Relaxed structures: MoSeS on WSe2

In the stack, the two sheets are strained by up to about 3% to share a cell.

The stack (Mo7S7Se21W7), relaxed in r2SCAN+rVV10:
42
Lattice="8.6578 0 0 4.3289 7.4979 0 0 0 24.0174" pbc="T T F"
Se 3.711 0.714 6.988
Se 9.276 1.785 6.988
Se 6.184 2.857 6.988
Se 3.092 3.928 6.988
Se 8.658 4.999 6.988
Se 5.566 6.07 6.988
Se 11.132 7.141 6.988
W 0 0 8.668
W 5.566 1.071 8.667
W 2.474 2.142 8.667
W 8.039 3.211 8.666
W 4.948 4.285 8.667
W 10.514 5.357 8.667
W 7.419 6.428 8.667
Se 3.711 0.715 10.349
Se 9.28 1.785 10.346
Se 6.185 2.854 10.348
Se 3.093 3.93 10.346
Se 8.656 4.997 10.34
Se 5.566 6.069 10.35
Se 11.129 7.142 10.349
S 5.259 0.884 13.809
S 8.345 1.957 13.813
S 2.783 3.023 13.813
S 5.875 4.099 13.81
S 8.97 5.17 13.819
S 12.061 6.238 13.81
S 6.495 7.312 13.809
Mo 0.31 0.17 15.323
Mo 3.402 1.24 15.325
Mo 6.494 2.313 15.325
Mo 9.586 3.383 15.325
Mo 4.02 4.454 15.324
Mo 7.112 5.526 15.324
Mo 10.206 6.597 15.325
Se 5.258 0.884 17.006
Se 8.35 1.955 17.007
Se 2.783 3.027 17.007
Se 5.876 4.098 17.007
Se 8.968 5.169 17.007
Se 12.059 6.24 17.006
Se 6.494 7.311 17.007
